Relaxed surfaces of Pt3Sc2Mo8B24Ti11 (Pmmm)

Miller indices refer to the conventional cell with roughly a = 3.1 Å, b = 3.2 Å, c = 51.2 Å. A slab's termination, or an adsorbate's site, needn't be the most stable one. Unless it was free, the lattice is the bulk crystal's, which may come from another functional.

A (001) slab (48 B, 16 Mo, 6 Pt, 4 Sc and 22 Ti atoms), relaxed in r2SCAN:
96
Lattice="4.4109 0 0 0.1884 4.4069 0 0 0 66.4432" pbc="T T F"
Pt 0 0 7.685
Sc 2.205 0 9.22
Sc 0.094 2.203 9.22
Pt 2.3 2.203 10.811
Pt 0 0 11.116
Mo 2.205 0 12.8
Mo 0.094 2.203 12.8
B 2.3 2.203 13.533
B 0 0 13.561
B 3.35 1.107 14.488
B 1.25 3.299 14.488
Ti 1.156 1.107 15.243
Ti 3.443 3.299 15.243
Mo 3.355 1.102 17.011
Mo 1.244 3.305 17.011
B 1.15 1.102 17.728
B 3.449 3.305 17.728
B 2.205 0 18.724
B 0.094 2.203 18.724
Ti 0 0 19.466
Ti 2.3 2.203 19.466
Mo 2.205 0 21.22
Mo 0.094 2.203 21.22
B 0 0 21.941
B 2.3 2.203 21.941
B 3.355 1.102 22.937
B 1.244 3.305 22.937
Ti 1.15 1.102 23.682
Ti 3.449 3.305 23.682
Mo 3.355 1.102 25.428
Mo 1.244 3.305 25.428
B 1.15 1.102 26.148
B 3.449 3.305 26.148
B 2.205 0 27.102
B 0.094 2.203 27.102
Ti 0 0 27.966
Ti 2.3 2.203 27.966
B 2.205 0 28.851
B 0.094 2.203 28.851
B 1.15 1.102 29.724
B 3.45 3.305 29.724
Ti 3.355 1.102 30.602
Ti 1.244 3.305 30.602
B 1.15 1.102 31.473
B 3.45 3.305 31.473
B 2.205 0 32.347
B 0.094 2.203 32.347
Ti 0 0 33.221
Ti 2.3 2.203 33.222
B 2.205 0 34.096
B 0.094 2.203 34.096
B 1.15 1.102 34.97
B 3.449 3.305 34.97
Ti 3.355 1.102 35.841
Ti 1.244 3.305 35.841
B 1.15 1.102 36.719
B 3.449 3.305 36.719
B 2.205 0 37.592
B 0.094 2.203 37.592
Ti 0 0 38.477
Ti 2.3 2.203 38.477
B 2.205 0 39.341
B 0.094 2.203 39.341
B 1.15 1.102 40.295
B 3.449 3.305 40.295
Mo 3.355 1.102 41.016
Mo 1.244 3.305 41.016
Ti 1.15 1.102 42.762
Ti 3.45 3.305 42.762
B 3.355 1.102 43.506
B 1.244 3.305 43.506
B 0 0 44.502
B 2.3 2.203 44.502
Mo 2.205 0 45.224
Mo 0.094 2.203 45.224
Ti 0 0 46.977
Ti 2.3 2.203 46.977
B 2.205 0 47.719
B 0.094 2.203 47.719
B 1.15 1.102 48.715
B 3.45 3.305 48.715
Mo 3.356 1.101 49.432
Mo 1.244 3.306 49.432
Ti 1.144 1.096 51.201
Ti 3.456 3.311 51.201
B 3.361 1.096 51.955
B 1.239 3.311 51.955
B 0 0 52.911
B 2.3 2.203 52.882
Mo 2.205 0 53.643
Mo 0.094 2.203 53.643
Pt 2.3 2.203 55.327
Pt 0 0 55.633
Sc 2.205 0 57.224
Sc 0.094 2.203 57.224
Pt 2.3 2.203 58.758

A (001) slab with Pt beyond the crystal's formula (24 B, 8 Mo, 4 Pt, 2 Sc and 11 Ti atoms), relaxed in r2SCAN:
49
Lattice="3.0516 0 0 0 3.1849 0 0 0 66.4432" pbc="T T F"
Pt 0 0 7.575
Sc 1.526 1.592 9.128
Pt 0 0 11.07
Mo 1.526 1.592 12.808
B 0 0 13.567
B 1.526 0 14.506
Ti 0 1.592 15.253
Mo 1.526 0 17.02
B 0 1.592 17.737
B 1.526 1.592 18.734
Ti 0 0 19.473
Mo 1.526 1.592 21.226
B 0 0 21.948
B 1.526 0 22.944
Ti 0 1.592 23.688
Mo 1.526 0 25.432
B 0 1.592 26.151
B 1.526 1.592 27.105
Ti 0 0 27.969
B 1.526 1.592 28.853
B 0 1.592 29.726
Ti 1.526 0 30.603
B 0 1.592 31.474
B 1.526 1.592 32.347
Ti 0 0 33.222
B 1.526 1.592 34.096
B 0 1.592 34.969
Ti 1.526 0 35.84
B 0 1.592 36.717
B 1.526 1.592 37.59
Ti 0 0 38.474
B 1.526 1.592 39.338
B 0 1.592 40.292
Mo 1.526 0 41.011
Ti 0 1.592 42.755
B 1.526 0 43.5
B 0 0 44.496
Mo 1.526 1.592 45.217
Ti 0 0 46.97
B 1.526 1.592 47.709
B 0 1.592 48.706
Mo 1.526 0 49.424
Ti 0 1.592 51.191
B 1.526 0 51.938
B 0 0 52.876
Mo 1.526 1.592 53.635
Pt 0 0 55.373
Sc 1.526 1.592 57.315
Pt 0 0 58.868

A (001) slab with Pt3Sc2 beyond the crystal's formula (24 B, 8 Mo, 6 Pt, 4 Sc and 11 Ti atoms), relaxed in r2SCAN:
53
Lattice="3.0516 0 0 0 3.1849 0 0 0 73.5202" pbc="T T F"
Pt 0 0 7.663
Sc 1.526 1.592 9.171
Pt 0 0 11.04
Sc 1.526 1.592 12.791
Pt 0 0 14.531
Mo 1.526 1.592 16.357
B 0 0 17.09
B 1.526 0 18.038
Ti 0 1.592 18.786
Mo 1.526 0 20.557
B 0 1.592 21.273
B 1.526 1.592 22.268
Ti 0 0 23.011
Mo 1.526 1.592 24.764
B 0 0 25.485
B 1.526 0 26.481
Ti 0 1.592 27.226
Mo 1.526 0 28.97
B 0 1.592 29.689
B 1.526 1.592 30.644
Ti 0 0 31.507
B 1.526 1.592 32.391
B 0 1.592 33.264
Ti 1.526 0 34.141
B 0 1.592 35.012
B 1.526 1.592 35.886
Ti 0 0 36.76
B 1.526 1.592 37.634
B 0 1.592 38.508
Ti 1.526 0 39.379
B 0 1.592 40.256
B 1.526 1.592 41.129
Ti 0 0 42.013
B 1.526 1.592 42.877
B 0 1.592 43.831
Mo 1.526 0 44.55
Ti 0 1.592 46.295
B 1.526 0 47.039
B 0 0 48.035
Mo 1.526 1.592 48.756
Ti 0 0 50.51
B 1.526 1.592 51.252
B 0 1.592 52.247
Mo 1.526 0 52.963
Ti 0 1.592 54.734
B 1.526 0 55.483
B 0 0 56.43
Mo 1.526 1.592 57.163
Pt 0 0 58.989
Sc 1.526 1.592 60.729
Pt 0 0 62.48
Sc 1.526 1.592 64.349
Pt 0 0 65.857

A (001) slab with Pt2Sc2 beyond the crystal's formula (48 B, 16 Mo, 8 Pt, 6 Sc and 22 Ti atoms), relaxed in r2SCAN:
100
Lattice="4.4109 0 0 0.1884 4.4069 0 0 0 70.0335" pbc="T T F"
Sc 2.205 0 7.826
Pt 0 0 9.301
Pt 2.3 2.203 9.301
Sc 0.094 2.203 10.97
Sc 2.205 0 11.103
Pt 0 0 12.766
Pt 2.3 2.203 12.766
Mo 2.205 0 14.617
Mo 0.094 2.203 14.596
B 0 0 15.344
B 2.3 2.203 15.344
B 3.356 1.103 16.29
B 1.243 3.304 16.29
Ti 1.15 1.101 17.039
Ti 3.449 3.306 17.039
Mo 3.355 1.101 18.811
Mo 1.245 3.306 18.811
B 1.15 1.102 19.527
B 3.449 3.305 19.527
B 2.205 0 20.522
B 0.094 2.203 20.522
Ti 0 0 21.265
Ti 2.3 2.203 21.265
Mo 2.205 0 23.019
Mo 0.094 2.203 23.018
B 0 0 23.74
B 2.3 2.203 23.74
B 3.355 1.102 24.735
B 1.244 3.305 24.735
Ti 1.15 1.102 25.48
Ti 3.45 3.305 25.48
Mo 3.355 1.102 27.225
Mo 1.244 3.305 27.225
B 1.15 1.102 27.945
B 3.449 3.305 27.945
B 2.205 0 28.899
B 0.094 2.203 28.899
Ti 0 0 29.763
Ti 2.3 2.203 29.763
B 2.205 0 30.647
B 0.094 2.203 30.647
B 1.15 1.102 31.52
B 3.449 3.305 31.52
Ti 3.355 1.102 32.398
Ti 1.244 3.305 32.398
B 1.15 1.102 33.269
B 3.449 3.305 33.269
B 2.205 0 34.142
B 0.094 2.203 34.142
Ti 0 0 35.017
Ti 2.3 2.203 35.017
B 2.205 0 35.891
B 0.094 2.203 35.891
B 1.15 1.102 36.765
B 3.449 3.305 36.765
Ti 3.355 1.102 37.636
Ti 1.244 3.305 37.636
B 1.15 1.102 38.513
B 3.449 3.305 38.513
B 2.205 0 39.386
B 0.094 2.203 39.386
Ti 0 0 40.271
Ti 2.3 2.203 40.271
B 2.205 0 41.134
B 0.094 2.203 41.134
B 1.15 1.102 42.088
B 3.449 3.305 42.088
Mo 3.355 1.102 42.808
Mo 1.244 3.305 42.808
Ti 1.15 1.102 44.553
Ti 3.45 3.305 44.553
B 3.355 1.102 45.298
B 1.244 3.305 45.298
B 0 0 46.294
B 2.3 2.203 46.294
Mo 2.205 0 47.015
Mo 0.094 2.203 47.015
Ti 0 0 48.769
Ti 2.3 2.203 48.769
B 2.205 0 49.511
B 0.094 2.203 49.512
B 1.15 1.102 50.507
B 3.449 3.305 50.507
Mo 3.355 1.101 51.223
Mo 1.245 3.306 51.223
Ti 1.15 1.101 52.994
Ti 3.449 3.306 52.994
B 3.356 1.103 53.744
B 1.243 3.304 53.744
B 0 0 54.689
B 2.3 2.203 54.689
Mo 2.205 0 55.416
Mo 0.094 2.203 55.438
Pt 0 0 57.267
Pt 2.3 2.203 57.267
Sc 2.205 0 58.931
Sc 0.094 2.203 59.064
Pt 0 0 60.733
Pt 2.3 2.203 60.733
Sc 2.205 0 62.208
